Relaxed point defects in ZnSnN2 (P-4m2)

Each is one defect in a periodic cell, named by the atoms that it adds and removes. Nearby atoms may have rearranged, and its site needn't be the most stable one. Unless it was free, the lattice is the bulk crystal's, which may come from another functional.

One N vacancy (N31Sn16Zn16, charge -1), loosely relaxed in r2SCAN:
63
Lattice="-6.7631 -6.7631 0 6.7631 -6.7631 0 0 -6.7631 9.4034" pbc="T T T"
Zn -3.368 -6.759 0.027
Zn 0.004 -6.75 0.007
Zn 3.362 -6.767 0.012
Zn -3.37 -3.39 0.027
Zn 0.002 -3.393 0.012
Zn 3.36 -3.379 0.011
N 3.331 -5.072 1.118
N -3.381 -8.455 1.164
N 3.382 -8.455 1.163
N 0.01 -8.444 1.189
N -3.351 -5.074 1.153
N -0.004 -5.073 1.154
N 0.009 -1.699 1.193
Sn -1.573 -11.834 2.121
Sn 1.612 -11.832 2.254
Sn 1.694 -5.071 2.348
Sn -1.699 -8.472 2.381
Sn 1.711 -8.468 2.397
Sn -5.052 -8.439 2.398
Sn 5.062 -8.434 2.384
Sn -1.693 -5.071 2.359
N -1.687 -13.466 3.512
N -1.686 -10.202 3.511
N 1.711 -13.504 3.572
N -5.074 -10.151 3.568
N 1.71 -10.162 3.576
N 5.077 -10.139 3.569
N -1.685 -6.766 3.566
N 1.688 -6.755 3.566
Zn -3.359 -13.481 4.667
Zn -0.004 -13.499 4.672
Zn 3.385 -13.511 4.701
Zn -3.356 -10.188 4.668
Zn -0.007 -10.165 4.674
Zn 3.384 -10.156 4.707
Zn -6.76 -10.146 4.707
Zn 0.002 -6.759 4.705
N -0.005 -15.207 5.841
N -3.384 -8.482 5.83
N -0.006 -8.458 5.844
N 3.377 -8.421 5.833
N -3.382 -11.835 5.88
N -0.004 -11.833 5.868
N 3.392 -11.835 5.878
N 0 -5.071 5.871
Sn -1.701 -15.197 7.031
Sn 1.692 -15.213 7.026
Sn -1.702 -8.469 7.033
Sn 1.69 -8.453 7.03
Sn -5.073 -11.835 7.066
Sn -1.685 -11.833 7.073
Sn 1.689 -11.834 7.058
Sn 5.077 -11.835 7.077
N 1.687 -13.538 8.245
N 1.683 -10.13 8.245
N -1.696 -16.889 8.262
N 1.677 -16.904 8.274
N -5.086 -13.526 8.278
N -1.689 -13.531 8.262
N 5.07 -13.541 8.265
N -1.69 -10.137 8.264
Zn -0.02 -16.729 9.327
Zn -0.018 -6.935 9.336

One Zn vacancy (N32Sn16Zn15, charge -1, atomic moments summing to 0.8 μB), relaxed in r2SCAN:
63
Lattice="-6.7631 -6.7631 0 6.7631 -6.7631 0 0 -6.7631 9.4034" pbc="T T T"
N -0.002 -8.435 1.149
N -3.37 -5.068 1.15
N -0.002 -5.083 1.15
N -0.002 -11.678 1.211
N -3.37 -8.454 1.151
N 3.365 -8.456 1.151
N 3.365 -5.065 1.15
N -0.003 -1.839 1.215
Sn -1.696 -11.837 2.333
Sn 1.693 -11.838 2.334
Sn -5.069 -8.445 2.337
Sn 5.066 -8.446 2.336
Sn -1.692 -8.456 2.359
Sn 1.691 -8.456 2.36
Sn -1.693 -5.066 2.36
Sn 1.691 -5.065 2.36
N -1.694 -13.523 3.541
N 1.694 -13.523 3.542
N -5.067 -10.141 3.556
N -1.697 -10.143 3.555
N 1.696 -10.144 3.555
N 5.067 -10.142 3.555
N -1.687 -6.761 3.552
N 1.687 -6.761 3.552
Zn -3.383 -13.525 4.708
Zn 0 -13.522 4.692
Zn 3.384 -13.526 4.708
Zn -3.382 -10.142 4.701
Zn -0.001 -10.138 4.699
Zn 3.381 -10.146 4.701
Zn 0.001 -6.765 4.715
Zn -0.001 -3.385 4.701
N -0.002 -15.214 5.841
N -3.388 -11.822 5.836
N -0.002 -11.833 5.843
N 3.385 -11.824 5.837
N -3.378 -8.463 5.837
N 3.375 -8.465 5.836
N -0.002 -8.458 5.857
N -0.002 -5.068 5.855
Sn -1.7 -15.211 7.036
Sn 1.699 -15.21 7.036
Sn -1.7 -11.834 7.037
Sn 1.699 -11.835 7.036
Sn -5.08 -11.864 7.077
Sn 5.079 -11.866 7.08
Sn -1.685 -8.418 7.081
Sn 1.684 -8.422 7.077
N -1.694 -16.897 8.239
N 1.693 -16.897 8.239
N -4.951 -13.524 8.216
N -1.667 -13.523 8.242
N 1.667 -13.523 8.242
N 4.963 -13.523 8.223
N -1.693 -10.149 8.242
N 1.692 -10.15 8.241
Zn 0 -16.895 9.377
Zn -3.374 -13.525 9.396
Zn 0.001 -13.522 9.392
Zn 3.378 -13.524 9.395
Zn -3.382 -10.142 9.394
Zn -0.001 -10.147 9.381
Zn 3.382 -10.142 9.394

One Sn vacancy (N32Sn15Zn16, charge -2, atomic moments summing to 1.4 μB), loosely relaxed in r2SCAN:
63
Lattice="-6.7631 -6.7631 0 6.7631 -6.7631 0 0 -6.7631 9.4034" pbc="T T T"
Zn 3.349 -10.155 0.038
Zn 0.002 -6.755 0.002
Zn 3.384 -6.753 0.004
Zn -3.415 -6.748 0.039
Zn 0.002 -3.389 0.004
Zn 3.383 -3.392 0.006
Zn 0.031 -13.487 0.05
Zn 0.027 -10.18 0.051
N -0.051 -11.834 1.048
N -3.263 -5.07 1.018
N -0.001 -8.439 1.148
N -0.001 -1.703 1.147
N -3.387 -8.462 1.152
N 3.377 -8.443 1.152
N 0.003 -5.072 1.153
N 3.368 -5.073 1.152
Sn -1.6 -11.833 2.281
Sn -1.731 -5.069 2.332
Sn 1.693 -5.07 2.342
Sn -1.689 -8.46 2.352
Sn 1.686 -8.488 2.354
Sn -5.078 -8.415 2.353
Sn 5.074 -8.444 2.352
N -1.708 -13.511 3.541
N -1.709 -10.155 3.542
N -5.079 -10.145 3.547
N 5.086 -10.144 3.55
N -1.676 -6.759 3.547
N 1.685 -6.757 3.546
N 1.701 -13.666 3.717
N 1.701 -9.998 3.721
Zn -0.008 -13.489 4.658
Zn -3.388 -10.151 4.687
Zn -0.009 -10.182 4.659
Zn 3.395 -10.168 4.684
Zn -6.757 -10.147 4.7
Zn 0.006 -6.755 4.698
Zn -3.369 -6.734 4.68
Zn 3.377 -6.746 4.685
N -0.01 -15.204 5.838
N -3.378 -8.459 5.841
N -0.01 -8.462 5.835
N 3.385 -8.439 5.84
N -3.389 -11.831 5.868
N -0.02 -11.835 5.867
N 3.408 -11.834 5.876
N 0 -5.07 5.871
Sn -1.695 -15.21 7.046
Sn 1.688 -15.209 7.028
Sn 1.693 -11.833 7.035
Sn -1.694 -8.456 7.045
Sn 1.688 -8.456 7.027
Sn -5.074 -11.832 7.082
Sn -1.699 -11.833 7.076
Sn 5.086 -11.834 7.099
N -1.694 -16.88 8.248
N 1.691 -16.881 8.237
N -5.071 -13.548 8.235
N 1.69 -13.523 8.237
N 5.072 -13.55 8.248
N 1.69 -10.142 8.237
N -1.694 -13.533 8.255
N -1.692 -10.133 8.254

One Sn vacancy (N32Sn15Zn16, charge -3, atomic moments summing to 0.7 μB), relaxed in r2SCAN:
63
Lattice="-6.7631 -6.7631 0 6.7631 -6.7631 0 0 -6.7631 9.4034" pbc="T T T"
Zn 0.003 -6.754 0.008
Zn 3.383 -6.754 0.009
Zn 0.003 -3.39 0.01
Zn 3.383 -3.39 0.01
Zn 0.038 -13.49 0.052
Zn 0.034 -10.178 0.054
Zn 3.353 -10.178 0.055
Zn -3.414 -6.726 0.053
N -0.064 -11.835 1.035
N -3.317 -5.071 1.034
N -3.388 -8.465 1.153
N 0.007 -8.438 1.154
N 3.375 -8.439 1.154
N 0.015 -5.071 1.155
N 3.373 -5.071 1.155
N 0.006 -1.702 1.154
Sn -1.597 -11.833 2.285
Sn -1.78 -5.069 2.281
Sn 1.694 -5.069 2.343
Sn -1.689 -8.451 2.353
Sn 1.692 -8.523 2.379
Sn 5.073 -8.453 2.353
Sn -5.071 -8.385 2.375
N -1.706 -13.514 3.542
N -1.707 -10.152 3.543
N 5.091 -10.155 3.541
N -5.072 -10.145 3.544
N 1.692 -6.756 3.543
N -1.673 -6.748 3.54
N 1.69 -13.658 3.73
N 1.69 -10.018 3.722
Zn -0.004 -13.494 4.663
Zn 0.001 -10.173 4.66
Zn 3.382 -10.179 4.656
Zn -3.385 -10.149 4.688
Zn -3.377 -6.728 4.66
Zn 0.007 -6.747 4.684
Zn 3.377 -6.75 4.686
Zn 0.006 -3.387 4.688
N -0.015 -15.225 5.844
N -3.372 -8.458 5.842
N -0.016 -8.438 5.84
N 3.393 -8.444 5.838
N -3.385 -11.832 5.874
N -0.029 -11.833 5.873
N 3.412 -11.834 5.874
N 0.004 -5.068 5.874
Sn -1.694 -15.215 7.046
Sn 1.69 -15.207 7.019
Sn 1.693 -11.832 7.026
Sn 1.69 -8.458 7.013
Sn -1.691 -8.45 7.046
Sn -5.069 -11.832 7.088
Sn -1.701 -11.833 7.097
Sn 5.087 -11.833 7.097
N 1.695 -16.875 8.234
N -5.068 -13.555 8.23
N -1.68 -13.546 8.248
N 1.694 -13.522 8.232
N -1.678 -10.119 8.247
N 1.694 -10.142 8.231
N -1.697 -16.884 8.251
N 5.068 -13.544 8.252

One Sn vacancy (N32Sn15Zn16, charge -1, atomic moments summing to 2.1 μB), loosely relaxed in r2SCAN:
63
Lattice="-6.7631 -6.7631 0 6.7631 -6.7631 0 0 -6.7631 9.4034" pbc="T T T"
Zn 0.033 -10.121 0.011
Zn 3.353 -10.135 0.024
Zn -6.732 -6.779 0.012
Zn -3.408 -6.767 0.026
Zn 0.009 -6.755 0.006
Zn 3.378 -6.757 0.001
Zn 0.008 -3.389 0.007
Zn 3.378 -3.387 0.002
N -0.174 -11.831 0.962
N -3.248 -5.069 0.991
N -3.383 -8.463 1.151
N 0.005 -8.441 1.156
N 3.38 -8.441 1.151
N 0.004 -5.072 1.158
N 3.377 -5.072 1.151
N 0.004 -1.699 1.154
Sn -1.719 -5.069 2.347
Sn -1.681 -11.833 2.357
Sn 1.696 -8.49 2.363
Sn 5.073 -8.455 2.351
Sn -5.067 -8.414 2.36
Sn -1.69 -8.449 2.352
Sn 1.693 -5.07 2.355
N -1.698 -13.524 3.549
N -5.069 -10.143 3.549
N 1.694 -6.76 3.549
N -1.698 -10.143 3.552
N 5.084 -10.144 3.553
N -1.679 -6.759 3.551
N 1.693 -13.648 3.7
N 1.693 -10.018 3.704
Zn 0.002 -13.494 4.675
Zn 3.385 -13.498 4.675
Zn 0.002 -10.175 4.679
Zn 3.385 -10.167 4.68
Zn -6.753 -10.144 4.699
Zn -3.385 -10.144 4.701
Zn 0.009 -6.757 4.698
Zn 3.378 -6.758 4.699
N -0.009 -15.208 5.845
N -0.008 -8.457 5.845
N -3.38 -11.833 5.864
N -0.021 -11.835 5.869
N 3.4 -11.834 5.869
N -3.367 -8.451 5.851
N 3.396 -8.449 5.853
N 0.004 -5.07 5.862
Sn 1.693 -15.203 7.027
Sn 1.69 -11.833 7.036
Sn 1.693 -8.462 7.029
Sn -1.686 -15.212 7.056
Sn -5.069 -11.834 7.065
Sn -1.695 -11.834 7.076
Sn 5.081 -11.833 7.069
Sn -1.686 -8.454 7.056
N 1.695 -16.885 8.231
N -5.069 -13.543 8.234
N 1.692 -13.521 8.24
N 1.692 -10.145 8.241
N -1.687 -16.899 8.257
N -1.69 -13.532 8.264
N 5.076 -13.53 8.256
N -1.691 -10.135 8.264

One interstitial N atom (N33Sn16Zn16, charge +1, atomic moments summing to 1.5 μB), loosely relaxed in r2SCAN:
65
Lattice="-6.7631 -6.7631 0 6.7631 -6.7631 0 0 -6.7631 9.4034" pbc="T T T"
Zn -3.384 -6.772 0.004
Zn 3.386 -6.772 0.003
N 0.008 -11.844 0.359
N -0.003 -5.07 1.125
N -3.384 -8.456 1.159
N -0.002 -8.456 1.163
N 3.38 -8.456 1.159
N -3.384 -5.071 1.165
N 3.378 -5.071 1.164
N -0.002 -1.691 1.171
N -0.004 -11.822 1.648
Sn -1.658 -5.072 2.343
Sn 1.656 -5.071 2.341
Sn -5.066 -8.455 2.362
Sn -1.695 -8.454 2.359
Sn 1.695 -8.454 2.359
Sn 5.066 -8.454 2.362
Sn -1.886 -11.834 2.573
Sn 1.884 -11.835 2.573
N -5.082 -10.152 3.547
N 5.084 -10.151 3.548
N -1.678 -6.757 3.542
N 1.681 -6.756 3.542
N -1.719 -13.571 3.622
N 1.723 -13.571 3.622
N -1.719 -10.099 3.624
N 1.723 -10.098 3.624
Zn 0.002 -13.538 4.719
Zn 0.002 -10.15 4.719
Zn -3.437 -10.129 4.742
Zn 3.438 -10.128 4.743
Zn -3.32 -6.767 4.738
Zn 0.001 -6.766 4.703
Zn 3.323 -6.764 4.737
Zn 0.001 -3.39 4.71
N -0.001 -15.222 5.846
N -0.002 -11.843 5.849
N -0.001 -8.459 5.841
N -3.384 -8.449 5.836
N 3.381 -8.444 5.836
N -3.392 -11.831 5.862
N 3.389 -11.831 5.862
N -0.002 -5.079 5.863
Sn -1.7 -15.178 7.021
Sn 1.702 -15.178 7.022
Sn -1.701 -8.492 7.018
Sn 1.703 -8.493 7.018
Sn -5.079 -11.838 7.067
Sn -1.69 -11.837 7.053
Sn 1.691 -11.837 7.053
Sn 5.08 -11.838 7.067
N -1.731 -16.866 8.21
N 1.734 -16.866 8.21
N -5.029 -13.572 8.212
N 5.033 -13.572 8.213
N -1.691 -13.52 8.261
N 1.693 -13.519 8.261
N -1.689 -10.151 8.257
N 1.691 -10.152 8.257
Zn 0.002 -16.648 9.194
Zn 0.002 -7.036 9.198
Zn -3.378 -16.9 9.4
Zn 3.381 -16.9 9.4
Zn 0.001 -13.518 9.395
Zn 0.001 -10.149 9.395

One interstitial N atom (N33Sn16Zn16, charge +3), loosely relaxed in r2SCAN:
65
Lattice="-6.7631 -6.7631 0 6.7631 -6.7631 0 0 -6.7631 9.4034" pbc="T T T"
Zn -3.368 -10.15 0.026
Zn -0.012 -10.146 0.023
Zn -3.367 -3.385 0.026
Zn -0.011 -3.389 0.023
Zn 0.026 -6.762 0.065
Zn 3.355 -6.762 0.064
Zn -2.973 -6.766 0.312
Zn 6.349 -6.763 0.31
N -0.029 -11.806 1.208
N -3.358 -8.486 1.209
N 0.002 -8.468 1.177
N 3.374 -8.467 1.177
N 0.001 -5.06 1.181
N 3.374 -5.061 1.182
N -3.357 -5.044 1.212
N -0.029 -1.723 1.204
Sn -1.733 -11.82 2.418
Sn 1.689 -11.836 2.391
Sn -5.076 -8.461 2.388
Sn -1.649 -8.471 2.417
Sn 1.688 -8.458 2.377
Sn 5.03 -8.471 2.414
Sn -1.649 -5.056 2.42
Sn 1.688 -5.068 2.381
N -1.683 -13.528 3.58
N 1.691 -13.531 3.571
N -5.072 -10.144 3.593
N -1.693 -10.148 3.609
N 1.69 -10.146 3.589
N 5.069 -10.14 3.608
N -1.697 -6.765 3.583
N 1.694 -6.764 3.576
Zn -0.016 -16.827 4.69
Zn 0.003 -13.531 4.711
Zn 3.379 -13.531 4.714
Zn -0.015 -10.221 4.688
Zn 3.393 -10.217 4.692
Zn -3.368 -10.067 4.695
Zn 0.001 -6.763 4.685
Zn 3.386 -6.763 4.686
N -3.327 -11.836 5.823
N -0.049 -8.45 5.828
N 3.435 -8.453 5.826
N -0.051 -5.075 5.826
N 0.006 -15.204 5.891
N 0.007 -11.851 5.885
N 3.371 -11.849 5.888
N -3.39 -8.441 5.895
Sn -5.071 -11.49 6.763
Sn 1.693 -8.8 6.768
Sn -1.671 -15.226 7.092
Sn 1.689 -15.149 7.095
Sn 1.688 -11.901 7.089
Sn -1.667 -11.83 7.088
Sn 5.053 -11.829 7.086
Sn -1.705 -8.464 7.09
N -5.018 -13.523 7.968
N -1.691 -16.911 8.278
N 1.694 -16.889 8.269
N -1.672 -13.527 8.269
N 1.689 -13.523 8.332
N 5.052 -13.526 8.267
N 1.694 -10.167 8.27
N -1.69 -10.148 8.278
N -5.092 -13.525 9.119

One interstitial N atom (N33Sn16Zn16, charge -1), loosely relaxed in r2SCAN:
65
Lattice="-6.7631 -6.7631 0 6.7631 -6.7631 0 0 -6.7631 9.4034" pbc="T T T"
Zn -3.348 -10.2 0.036
Zn 3.346 -10.203 0.034
Zn 0.004 -10.073 0.013
Zn -3.353 -6.677 0.039
Zn 0.004 -6.736 -0.001
Zn 3.347 -6.671 0.041
N -3.366 -8.437 1.132
N 3.369 -8.437 1.129
N 0.008 -1.253 1.076
N 0.002 -8.4 1.154
N -0.001 -11.653 1.291
N -3.391 -5.054 1.272
N 0 -5.1 1.264
N 3.381 -5.051 1.275
Sn -5.059 -8.4 2.334
Sn 5.065 -8.397 2.331
Sn -1.68 -8.431 2.353
Sn 1.687 -8.432 2.352
Sn -1.693 -11.792 2.469
Sn 1.69 -11.794 2.473
Sn -1.696 -5.046 2.454
Sn 1.692 -5.048 2.462
N -1.716 -13.526 3.609
N 1.715 -13.529 3.611
N -5.058 -10.07 3.589
N -1.676 -10.071 3.614
N 1.678 -10.07 3.616
N 5.059 -10.069 3.582
N -1.662 -6.776 3.589
N 1.663 -6.78 3.594
Zn -0.001 -16.841 4.715
Zn 0 -13.558 4.716
Zn -3.344 -10.035 4.773
Zn -0.002 -10.036 4.81
Zn 3.351 -10.035 4.767
Zn -3.316 -6.841 4.763
Zn -0.002 -6.826 4.806
Zn 3.325 -6.839 4.758
N -3.408 -11.83 5.745
N 3.418 -11.824 5.743
N 0.002 -11.837 5.808
N 0.001 -5.038 5.826
N 0.001 -15.199 5.911
N -3.268 -8.431 6.028
N 0 -8.435 6.049
N 3.282 -8.432 6.019
Sn 1.739 -11.906 6.945
Sn -1.73 -11.906 6.951
Sn -5.048 -11.768 6.999
Sn 5.055 -11.766 7.003
Sn -1.717 -15.209 7.094
Sn 1.725 -15.21 7.092
Sn 1.592 -8.454 7.402
Sn -1.576 -8.449 7.426
N -1.818 -10.361 8.233
N 1.824 -10.358 8.224
N -1.672 -16.893 8.277
N 1.674 -16.894 8.273
N -1.683 -13.513 8.266
N 1.684 -13.514 8.262
N -5.013 -13.332 8.299
N 5.012 -13.322 8.311
Zn 0.01 -10.56 9.202
N -0.006 -8.655 9.214
Zn 0.004 -19.854 9.324

One interstitial N atom (N33Sn16Zn16, charge -3), loosely relaxed in r2SCAN:
65
Lattice="-6.7631 -6.7631 0 6.7631 -6.7631 0 0 -6.7631 9.4034" pbc="T T T"
Zn -0.008 -6.765 0.008
Zn 3.387 -6.765 0.009
Zn 3.402 -3.433 0
Zn -6.718 -6.758 0.054
Zn -3.417 -6.759 0.064
N -5.064 -6.763 1.036
N -0.155 -11.654 1.175
N -3.228 -8.648 1.191
N 0.037 -8.419 1.163
N 3.34 -8.416 1.165
N 0.038 -5.111 1.164
N 3.341 -5.113 1.164
N -3.228 -4.879 1.191
N -0.154 -1.875 1.175
Sn 1.689 -11.958 2.273
Sn -5.075 -8.331 2.271
Sn -1.742 -11.803 2.379
Sn -1.637 -8.488 2.384
Sn 1.689 -8.481 2.384
Sn 5.023 -8.489 2.378
Sn -1.638 -5.039 2.384
Sn 1.69 -5.048 2.384
N 1.69 -10.204 3.533
N -5.073 -10.087 3.533
N -1.702 -13.528 3.556
N -1.694 -10.146 3.629
N 5.07 -10.145 3.63
N -1.676 -6.763 3.559
N 1.69 -6.764 3.573
N 1.697 -13.527 3.778
Zn 0.014 -16.85 4.683
Zn -3.378 -13.527 4.704
Zn -0.015 -13.53 4.726
Zn 0.013 -10.21 4.682
Zn 3.366 -10.21 4.684
Zn -3.398 -10.082 4.685
Zn -3.357 -6.763 4.727
Zn -0.002 -6.766 4.709
N -3.358 -11.795 5.789
N -0.027 -8.498 5.795
N 3.404 -8.496 5.789
N -0.027 -5.033 5.796
N -0.018 -15.214 5.897
N -0.018 -11.844 5.897
N 3.401 -11.847 5.9
N -3.361 -8.443 5.899
Sn -5.071 -11.808 6.955
Sn 1.691 -8.48 6.956
Sn -1.723 -15.216 7.056
Sn 1.692 -15.205 7.053
Sn -1.723 -11.839 7.057
Sn 1.692 -11.848 7.053
Sn 5.105 -11.839 7.061
Sn -1.657 -8.452 7.06
N -5.101 -13.525 7.957
N -1.688 -16.907 8.225
N 1.693 -16.91 8.228
N -1.687 -10.147 8.224
N 1.693 -10.143 8.229
N -1.725 -13.528 8.27
N 1.691 -13.527 8.261
N 5.11 -13.527 8.274
Zn -0.013 -16.86 9.397
Zn 3.403 -16.857 9.402
Zn -0.013 -10.196 9.397

One interstitial N atom (N33Sn16Zn16, charge +2, atomic moments summing to 0.7 μB), loosely relaxed in r2SCAN:
65
Lattice="-6.7631 -6.7631 0 6.7631 -6.7631 0 0 -6.7631 9.4034" pbc="T T T"
Zn -3.384 -10.131 0.005
Zn 3.386 -10.132 0.008
Zn -3.379 -6.776 0.01
Zn 3.38 -6.776 0.008
N 0.019 -11.838 0.329
N -0.003 -5.072 1.113
N -3.383 -8.454 1.167
N 3.38 -8.454 1.167
N -0.002 -8.444 1.17
N -3.366 -5.073 1.164
N 3.363 -5.072 1.159
N -0.002 -1.7 1.173
N 0.002 -11.835 1.528
Sn -1.638 -5.073 2.346
Sn 1.638 -5.073 2.342
Sn -5.066 -8.466 2.362
Sn 5.065 -8.467 2.362
Sn -1.696 -8.442 2.361
Sn 1.696 -8.442 2.361
Sn -1.948 -11.835 2.599
Sn 1.952 -11.835 2.606
N -5.083 -10.156 3.55
N 1.679 -6.753 3.55
N -1.698 -13.57 3.613
N 1.701 -13.572 3.616
N 5.085 -10.155 3.552
N -1.697 -10.101 3.613
N 1.699 -10.099 3.616
N -1.678 -6.754 3.552
Zn 0.001 -13.532 4.739
Zn -6.762 -10.153 4.716
Zn -3.437 -10.138 4.739
Zn 0 -10.149 4.74
Zn 3.439 -10.133 4.743
Zn -3.323 -6.768 4.745
Zn 0.002 -6.758 4.715
Zn 3.326 -6.764 4.74
N -3.382 -8.459 5.831
N -0.001 -8.45 5.85
N 3.381 -8.445 5.831
N 0 -15.224 5.851
N -3.388 -11.834 5.865
N -0.002 -11.839 5.863
N 3.386 -11.833 5.864
N 0 -5.073 5.876
Sn -1.706 -15.177 7.016
Sn 1.706 -15.179 7.018
Sn -1.706 -8.495 7.015
Sn 1.706 -8.494 7.016
Sn -5.074 -11.836 7.066
Sn -1.692 -11.836 7.063
Sn 1.692 -11.835 7.063
Sn 5.075 -11.836 7.065
N -1.724 -16.87 8.227
N 1.726 -16.87 8.23
N -5.038 -13.566 8.229
N 5.039 -13.565 8.226
N -1.699 -13.525 8.26
N 1.698 -13.525 8.259
N -1.698 -10.146 8.26
N 1.697 -10.146 8.26
Zn 0.001 -16.543 9.146
Zn 0 -7.134 9.145
Zn 0 -13.51 9.383
Zn 0 -10.157 9.387

One interstitial N atom (N33Sn16Zn16, charge -2, atomic moments summing to 0.8 μB), relaxed in r2SCAN:
65
Lattice="-6.7631 -6.7631 0 6.7631 -6.7631 0 0 -6.7631 9.4034" pbc="T T T"
Zn -6.726 -6.76 0.025
Zn -3.426 -6.759 0.026
Zn -0.005 -6.765 0.007
Zn 3.389 -6.765 0.009
Zn -0.005 -3.409 0
Zn 3.393 -3.411 0.001
N -5.081 -6.762 1.048
N -0.13 -11.689 1.183
N -3.257 -8.592 1.18
N 0.034 -8.43 1.155
N 3.347 -8.431 1.158
N 0.034 -5.099 1.156
N 3.347 -5.098 1.158
N -3.257 -4.931 1.179
N -0.129 -1.835 1.185
Sn 1.691 -11.937 2.313
Sn -5.072 -8.35 2.314
Sn -1.739 -11.813 2.38
Sn -1.64 -8.477 2.375
Sn 1.69 -8.479 2.377
Sn 5.024 -8.479 2.38
Sn -1.641 -5.051 2.374
Sn 1.69 -5.05 2.378
N 1.692 -10.189 3.541
N -5.07 -10.102 3.539
N -1.699 -13.527 3.56
N -1.692 -10.142 3.605
N 5.072 -10.15 3.606
N -1.683 -6.764 3.556
N 1.691 -6.765 3.564
N 1.687 -13.526 3.772
Zn 0.009 -16.858 4.684
Zn -3.378 -13.529 4.703
Zn -0.02 -13.528 4.741
Zn 3.401 -13.528 4.734
Zn 0.008 -10.202 4.684
Zn 3.374 -10.205 4.685
Zn -3.39 -10.09 4.686
Zn -0.003 -6.766 4.702
N -3.352 -11.8 5.793
N -0.028 -8.491 5.798
N 3.411 -8.495 5.792
N -0.028 -5.042 5.798
N -0.019 -15.219 5.898
N -0.018 -11.838 5.899
N 3.397 -11.844 5.897
N -3.365 -8.449 5.896
Sn -5.069 -11.808 6.948
Sn 1.694 -8.483 6.949
Sn -1.718 -15.22 7.061
Sn 1.691 -15.209 7.056
Sn -1.718 -11.834 7.062
Sn 1.691 -11.843 7.058
Sn 5.101 -11.835 7.06
Sn -1.662 -8.456 7.06
N -5.065 -13.527 7.976
N -1.69 -16.909 8.239
N 1.694 -16.919 8.227
N -1.688 -10.144 8.24
N 1.694 -10.134 8.231
N -1.727 -13.527 8.271
N 1.693 -13.527 8.261
N 5.108 -13.527 8.268
Zn -0.005 -16.88 9.398
Zn 3.393 -16.877 9.4

One interstitial Sn atom (N32Sn17Zn16, charge +4), loosely relaxed in r2SCAN:
65
Lattice="-6.7631 -6.7631 0 6.7631 -6.7631 0 0 -6.7631 9.4034" pbc="T T T"
Zn 6.515 -6.998 0.001
Zn 0.037 -6.726 0.001
Zn 3.344 -6.724 0
Zn -3.123 -3.129 0.003
N -3.39 -8.511 1.179
N 0.004 -8.401 1.178
N 3.375 -8.396 1.18
N -0.007 -5.071 1.157
N 3.39 -5.07 1.156
N 0.003 -1.744 1.175
N 0.129 -11.842 1.284
N -3.505 -5.069 1.297
Sn -1.723 -11.834 2.382
Sn -5.075 -8.468 2.378
Sn -1.692 -8.453 2.375
Sn 5.074 -8.452 2.377
Sn 1.69 -8.443 2.378
Sn -1.654 -5.072 2.383
Sn 1.692 -5.073 2.357
Sn 1.69 -11.837 2.843
N -1.644 -13.528 3.538
N -1.645 -10.141 3.538
N 5.027 -10.141 3.538
N -1.737 -6.766 3.537
N -5.072 -10.154 3.561
N 1.691 -6.755 3.559
N 1.69 -13.641 3.705
N 1.689 -10.033 3.703
Zn -3.345 -10.099 4.633
Zn 6.727 -10.098 4.633
Zn -0.037 -6.812 4.629
Zn 3.418 -6.809 4.631
Zn -0.045 -13.563 4.774
Zn -0.045 -10.104 4.772
Zn 3.424 -10.106 4.768
Zn -3.338 -6.799 4.771
N -3.271 -11.836 5.698
N -0.124 -5.074 5.692
N 0.006 -11.834 5.84
N 3.366 -11.834 5.839
N -0.004 -15.263 5.866
N -3.38 -8.498 5.866
N -0.004 -8.406 5.867
N 3.382 -8.408 5.866
Sn -5.08 -11.838 6.552
Sn -1.691 -15.216 7.027
Sn 1.692 -15.182 7.024
Sn -1.68 -11.837 7.022
Sn 1.689 -11.836 7.048
Sn 5.054 -11.835 7.022
Sn -1.691 -8.451 7.029
Sn 1.692 -8.485 7.024
N 1.674 -17.036 8.097
N -5.079 -13.397 8.111
N -1.752 -16.913 8.221
N -1.634 -13.519 8.226
N 1.689 -13.533 8.248
N 5.011 -13.518 8.223
N -1.633 -10.151 8.222
N 1.69 -10.136 8.245
Zn -0.253 -16.664 9.401
Zn -3.138 -13.777 9.4
Sn -5.061 -11.825 9.397
Zn 0.038 -10.18 9.401
Zn 3.343 -10.181 9.401

One interstitial Sn atom (N32Sn17Zn16, charge +2), loosely relaxed in r2SCAN:
65
Lattice="-6.7631 -6.7631 0 6.7631 -6.7631 0 0 -6.7631 9.4034" pbc="T T T"
Zn -2.727 -7.34 0.024
Zn 0.093 -6.757 0.016
Zn 3.291 -6.759 0.017
Zn 6.151 -7.268 0.051
Sn -5.039 -6.247 0.411
N -0.015 -5.09 1.149
N 0.015 -8.422 1.175
N 3.353 -8.422 1.176
N 3.387 -5.094 1.15
N 0.128 -11.683 1.26
N -3.274 -8.639 1.272
N -3.524 -4.898 1.267
N -0.111 -1.865 1.272
Sn -1.68 -11.858 2.342
Sn -1.712 -5.096 2.338
Sn 1.687 -5.006 2.348
Sn 1.686 -8.358 2.388
Sn -5.077 -8.346 2.356
Sn -1.594 -8.518 2.473
Sn 4.969 -8.517 2.464
Sn 1.677 -11.645 2.767
N -5.072 -10.064 3.512
N -1.677 -13.534 3.551
N -1.647 -10.217 3.592
N 5.021 -10.215 3.586
N -1.709 -6.769 3.553
N 1.686 -6.672 3.572
N 1.687 -13.479 3.689
N 1.683 -9.915 3.761
Zn -3.377 -10.102 4.627
Zn -0.01 -3.342 4.616
Zn -3.372 -13.487 4.681
Zn -0.034 -13.506 4.744
Zn 3.411 -13.507 4.746
Zn -0.014 -6.721 4.688
Zn -0.054 -10.113 4.803
Zn 3.425 -10.123 4.793
N 0.029 -15.222 5.796
N -3.327 -11.774 5.753
N -3.407 -8.457 5.808
N -0.04 -8.398 5.846
N 3.415 -8.406 5.832
N -0.065 -5.009 5.759
N -0.005 -11.816 5.88
N 3.377 -11.818 5.884
Sn -5.075 -11.667 6.796
Sn -1.639 -15.257 6.959
Sn 1.69 -15.178 7.023
Sn -1.716 -11.805 7.034
Sn 5.088 -11.804 7.037
Sn -1.741 -8.488 6.983
Sn 1.693 -8.462 6.959
Sn 1.686 -11.812 7.065
N -5.034 -13.39 7.86
N -1.528 -13.539 8.147
N 1.688 -16.895 8.201
N 1.692 -13.512 8.23
N 4.921 -13.532 8.165
N -1.669 -16.886 8.252
N -1.719 -10.132 8.256
N 1.689 -10.094 8.253
Zn 0.025 -16.835 9.396
Zn 3.351 -16.831 9.393
Zn -0.018 -10.21 9.384
Zn 3.394 -10.219 9.382
